Relaxed structures: P-4m2 Si3Ge(112) [diamond structure (110)] on Pm-3m SrTiO3(110)

1 cell of Si3Ge(112) on 2 of SrTiO3(110), with [1-10] along [1-10]; the film is strained by +0.9% and +0.6% in the plane and −0.4% along its normal. The learned potential PET-MAD placed the film on the substrate, for up to three pairs of terminations. DFT then relaxed up to 6 Å on each side of the interface, with the rest of the substrate held and the rest of the film rigid, and the same atoms of each slab alone.

The interface (Ge12H4O42Si36Sr14Ti14), relaxed in r2SCAN+rVV10:
122
Lattice="0 5.5182 0 -7.804 0 0 0 0 56" pbc="T T F"
O -5.85 4.438 6.602
O -1.948 4.438 6.602
O -7.802 2.602 7.508
O -3.9 2.602 7.508
Ti -5.852 3.034 7.631
Ti -1.95 3.034 7.631
Sr -7.802 0.075 7.684
Sr -3.901 0.075 7.684
O -5.852 1.203 8.921
O -1.95 1.203 8.921
O -5.854 3.964 9.181
O -1.952 3.964 9.181
Ti -5.851 0.065 10.408
Ti -1.949 0.065 10.408
O -3.902 5.502 10.416
O 0 5.502 10.416
Sr -7.803 2.793 10.454
Sr -3.901 2.793 10.454
O -5.853 1.38 11.801
O -1.951 1.38 11.801
O -5.853 4.139 11.801
O -1.951 4.139 11.801
Sr -3.902 0 13.181
Sr 0 0 13.181
Ti -5.853 2.759 13.181
O -3.902 2.759 13.181
Ti -1.951 2.759 13.181
O 0 2.759 13.181
O -5.853 1.38 14.56
O -1.951 1.38 14.56
O -5.853 4.139 14.56
O -1.951 4.139 14.56
Ti -5.853 0 15.94
O -3.902 0 15.94
Ti -1.951 0 15.94
O 0 0 15.94
Sr -3.902 2.759 15.94
Sr 0 2.759 15.94
O -5.853 1.38 17.319
O -1.951 1.38 17.319
O -5.853 4.139 17.319
O -1.951 4.139 17.319
Sr -3.902 0 18.699
Sr 0 0 18.699
Ti -5.853 2.759 18.699
O -3.902 2.759 18.699
Ti -1.951 2.759 18.699
O 0 2.759 18.699
O -5.857 4.199 20.043
O -1.952 4.204 20.038
O -5.852 1.446 20.202
O -1.954 1.45 20.204
Sr -7.79 2.788 21.364
Sr -3.895 2.788 21.365
Ti -5.845 0.001 21.464
Ti -1.942 0.002 21.46
O -0.005 0.001 21.484
O -3.907 5.509 21.483
O -5.869 3.908 22.689
O -1.955 3.905 22.675
O -5.859 1.025 23.155
O -1.966 1.018 23.158
Ti -5.782 2.711 24.045
O -3.916 2.692 23.971
Ti -1.88 2.711 24.029
O -0.017 2.671 23.975
Sr -7.79 5.343 24.323
Sr -3.891 5.329 24.313
O -5.886 4.009 25.508
O -1.966 3.99 25.506
Ge -3.971 1.74 26.875
Si -0.03 1.786 26.928
Si -1.988 3.133 26.985
Si -5.908 3.182 27.005
Si -3.975 0.494 28.892
Si -0.022 0.479 28.855
Si -5.894 4.633 28.887
Ge -2.004 4.633 28.872
Si -3.947 1.845 30.828
Ge -0.049 1.842 30.835
Si -5.88 3.218 30.784
Si -2.018 3.22 30.81
Si -3.92 0.464 32.737
Si -2.003 4.59 32.745
Si -0.075 0.437 32.766
Ge -5.891 4.603 32.759
Ge -3.949 1.844 34.69
Si -0.062 1.831 34.676
Si -5.937 3.196 34.697
Si -1.979 3.223 34.668
Si -3.995 0.437 36.628
Si -0.037 0.464 36.599
Si -5.924 4.59 36.607
Ge -2.007 4.603 36.621
Si -3.982 1.831 38.538
Si -5.899 3.223 38.53
Ge -0.066 1.844 38.552
Si -2.054 3.196 38.559
Si -0.112 0.437 40.49
Si -3.957 0.464 40.461
Ge -5.928 4.603 40.483
Si -2.04 4.59 40.469
Ge -3.986 1.844 42.414
Si -0.098 1.831 42.4
Si -5.974 3.196 42.421
Si -2.015 3.223 42.392
Si -0.059 0.454 44.311
Si -5.944 4.587 44.324
Ge -2.031 4.603 44.342
Si -4.018 0.439 44.352
Si -3.99 1.835 46.246
Si -5.913 3.21 46.239
Ge -0.076 1.833 46.269
Si -2.058 3.19 46.274
Si -3.962 0.455 48.145
Si -2.05 4.603 48.147
Si -0.106 0.399 48.177
Ge -5.918 4.614 48.161
H -3.952 1.308 49.371
H -0.105 1.263 49.396
H -5.892 3.72 49.414
H -2.08 3.766 49.384

The strained slab of P-4m2 Si3Ge(112) [diamond structure (110)] alone (Ge12H4Si36), relaxed in r2SCAN+rVV10:
52
Lattice="0 5.5182 0 -7.804 0 0 0 0 36" pbc="T T F"
Ge -3.974 1.631 6.641
Si -0.025 1.812 6.902
Si -2.051 2.824 7.472
Si -5.843 2.885 7.497
Si -0.02 0.476 8.842
Si -3.971 0.581 8.882
Si -5.864 4.693 8.934
Ge -2.028 4.687 8.901
Si -3.942 1.889 10.839
Ge -0.045 1.857 10.822
Si -5.878 3.25 10.835
Si -2.011 3.251 10.86
Si -3.915 0.513 12.765
Si -0.07 0.487 12.794
Si -1.998 4.64 12.773
Ge -5.886 4.653 12.787
Ge -3.944 1.894 14.718
Si -0.056 1.881 14.703
Si -5.932 3.246 14.725
Si -1.973 3.272 14.696
Si -0.031 0.513 16.627
Si -5.918 4.64 16.634
Ge -2.002 4.653 16.649
Si -3.99 0.487 16.656
Si -3.977 1.881 18.565
Ge -0.06 1.894 18.58
Si -2.048 3.246 18.587
Si -5.894 3.272 18.558
Si -3.952 0.513 20.489
Si -0.106 0.487 20.518
Si -2.035 4.64 20.496
Ge -5.922 4.653 20.511
Ge -3.98 1.894 22.442
Si -0.093 1.881 22.427
Si -5.968 3.246 22.449
Si -2.01 3.272 22.42
Si -0.054 0.504 24.339
Si -4.012 0.488 24.379
Si -5.939 4.637 24.352
Ge -2.026 4.653 24.369
Si -3.985 1.885 26.274
Ge -0.071 1.882 26.297
Si -2.053 3.239 26.302
Si -5.908 3.259 26.267
Si -0.1 0.448 28.205
Si -3.957 0.504 28.172
Ge -5.913 4.664 28.189
Si -2.045 4.653 28.174
H -0.099 1.312 29.424
H -3.946 1.357 29.398
H -5.887 3.77 29.441
H -2.075 3.816 29.412
